Relaxed structures: I41md TaAs(001) on P63/m Nb3S4(11-20)

5 cells of TaAs(001) on 1 of Nb3S4(11-20), with [010] along [0001]; the film is strained by −1.5% and −3.4% in the plane and +2.4% along its normal. The learned potential PET-MAD placed the film on the substrate, for up to three pairs of terminations. DFT then relaxed up to 6 Å on each side of the interface, with the rest of the substrate held and the rest of the film rigid, and the same atoms of each slab alone.

The interface (20 As, 18 Nb, 24 S and 20 Ta atoms), relaxed in r2SCAN+rVV10:
82
Lattice="3.3848 0 0 0 16.6042 0 0 0 40.32" pbc="T T F"
S 0.848 2.362 7.447
S 0.849 15.74 7.995
Nb 2.542 0.853 8.473
S 0.846 11.678 8.551
Nb 2.54 3.861 8.857
S 0.847 5.621 9.286
Nb 0.847 13.849 9.572
Nb 2.541 11.657 10.315
S 2.537 8.831 10.452
S 2.539 2.084 10.551
Nb 0.848 3.867 11.064
S 2.539 13.956 11.287
Nb 0.846 7.393 11.555
S 2.536 5.509 12.217
S 0.843 11.104 12.218
Nb 2.538 9.233 12.904
S 0.846 2.863 13.369
Nb 2.539 12.575 13.514
S 0.846 7.825 14.03
Nb 0.846 5.208 14.194
S 0.846 14.219 14.196
Nb 2.539 3.094 15.134
S 2.539 10.688 15.132
S 2.539 0.477 15.297
Nb 0.846 12.332 15.814
S 2.539 5.439 15.959
Nb 0.846 15.682 16.382
S 0.847 2.756 17.042
S 2.539 13.825 17.117
Nb 2.539 0.943 17.719
Nb 2.54 4.29 18.141
S 0.844 11.264 18.486
S 0.848 6.037 18.812
S 0.847 16.186 18.817
Nb 0.846 13.636 19.137
S 2.542 2.318 20.155
Nb 2.537 11.656 20.236
Nb 0.849 4.099 20.325
S 2.542 9.026 20.507
S 2.538 14.204 20.869
Nb 0.849 7.289 21.187
S 2.541 5.423 21.441
Ta 2.544 3.096 22.746
Ta 2.545 16.04 22.775
Ta 2.545 9.653 22.864
Ta 2.546 12.769 22.94
Ta 2.545 6.313 23.538
As 0.852 1.237 23.622
As 0.853 14.514 23.892
As 0.853 8.1 24.046
As 0.854 11.227 24.029
As 0.852 4.484 24.138
Ta 2.545 1.287 25.741
Ta 2.545 14.568 25.878
Ta 2.545 7.986 26.029
Ta 2.546 11.253 25.983
Ta 2.545 4.579 26.072
As 0.853 16.263 26.896
As 0.853 2.857 26.958
As 0.853 6.289 27.007
As 0.853 9.621 27.023
As 0.853 12.943 26.971
Ta 0.853 1.295 28.965
Ta 0.853 4.616 28.965
Ta 0.853 7.937 28.965
Ta 0.853 11.258 28.965
Ta 0.853 14.578 28.965
As 2.546 2.955 29.983
As 2.546 6.275 29.983
As 2.546 9.596 29.983
As 2.546 12.917 29.983
As 2.546 16.238 29.983
Ta 0.855 2.946 31.993
Ta 0.855 6.267 31.993
Ta 0.855 9.588 31.993
Ta 0.855 12.909 31.993
Ta 0.855 16.23 31.993
As 2.543 1.288 32.987
As 2.543 4.609 32.987
As 2.543 7.929 32.987
As 2.543 11.25 32.987
As 2.543 14.571 32.987

The slab of P63/m Nb3S4(11-20) alone (18 Nb and 24 S atoms), relaxed in r2SCAN+rVV10:
42
Lattice="3.3848 0 0 0 16.6042 0 0 0 28" pbc="T T F"
S 0.848 2.362 6.785
S 0.849 15.74 7.334
Nb 2.542 0.853 7.811
S 0.846 11.678 7.889
Nb 2.54 3.861 8.195
S 0.847 5.621 8.624
Nb 0.847 13.849 8.91
Nb 2.541 11.657 9.654
S 2.537 8.831 9.79
S 2.539 2.084 9.889
Nb 0.848 3.867 10.402
S 2.539 13.956 10.625
Nb 0.846 7.393 10.893
S 2.536 5.509 11.555
S 0.843 11.104 11.556
Nb 2.538 9.233 12.242
S 0.846 2.863 12.707
Nb 2.539 12.575 12.852
S 0.846 7.825 13.369
Nb 0.846 5.208 13.532
S 0.846 14.219 13.534
Nb 2.539 3.094 14.472
S 2.539 10.688 14.47
S 2.539 0.477 14.636
Nb 0.846 12.332 15.153
S 2.539 5.439 15.297
Nb 0.846 15.682 15.739
S 0.846 2.777 16.436
S 2.539 13.824 16.418
Nb 2.539 0.926 17.095
S 0.846 11.034 17.428
Nb 2.538 4.411 17.633
S 0.846 6.16 18.158
S 0.846 16.107 18.2
Nb 0.846 13.366 18.337
Nb 2.539 11.245 19.134
S 2.539 2.622 19.387
Nb 0.846 4.359 19.821
S 2.539 13.438 20.095
Nb 0.845 7.35 20.245
S 2.537 9.124 20.453
S 2.537 5.854 21.293

The strained slab of I41md TaAs(001) alone (20 As and 20 Ta atoms), relaxed in r2SCAN+rVV10:
40
Lattice="3.3848 0 0 0 16.6042 0 0 0 23.04" pbc="T T F"
Ta 2.551 2.884 6.468
Ta 2.551 6.291 6.467
Ta 2.551 9.7 6.468
Ta 2.551 12.809 6.457
Ta 2.551 16.379 6.455
As 0.858 14.594 7.236
As 0.859 4.61 7.334
As 0.859 7.974 7.331
As 0.859 1.316 7.484
As 0.859 11.267 7.486
Ta 2.551 4.631 9.316
Ta 2.551 7.95 9.313
Ta 2.551 14.592 9.262
Ta 2.551 1.309 9.4
Ta 2.551 11.273 9.401
As 0.859 2.989 10.391
As 0.859 6.291 10.367
As 0.859 9.592 10.391
As 0.859 12.963 10.377
As 0.859 16.223 10.376
Ta 0.859 1.31 12.363
Ta 0.859 4.631 12.363
Ta 0.859 7.952 12.363
Ta 0.859 11.272 12.363
Ta 0.859 14.593 12.363
As 2.551 2.969 13.38
As 2.551 6.29 13.38
As 2.551 9.611 13.38
As 2.551 12.932 13.38
As 2.551 16.253 13.38
Ta 0.861 2.961 15.39
Ta 0.861 6.282 15.39
Ta 0.861 9.603 15.39
Ta 0.861 12.924 15.39
Ta 0.861 16.245 15.39
As 2.549 1.303 16.385
As 2.549 4.623 16.385
As 2.549 7.944 16.385
As 2.549 11.265 16.385
As 2.549 14.586 16.385
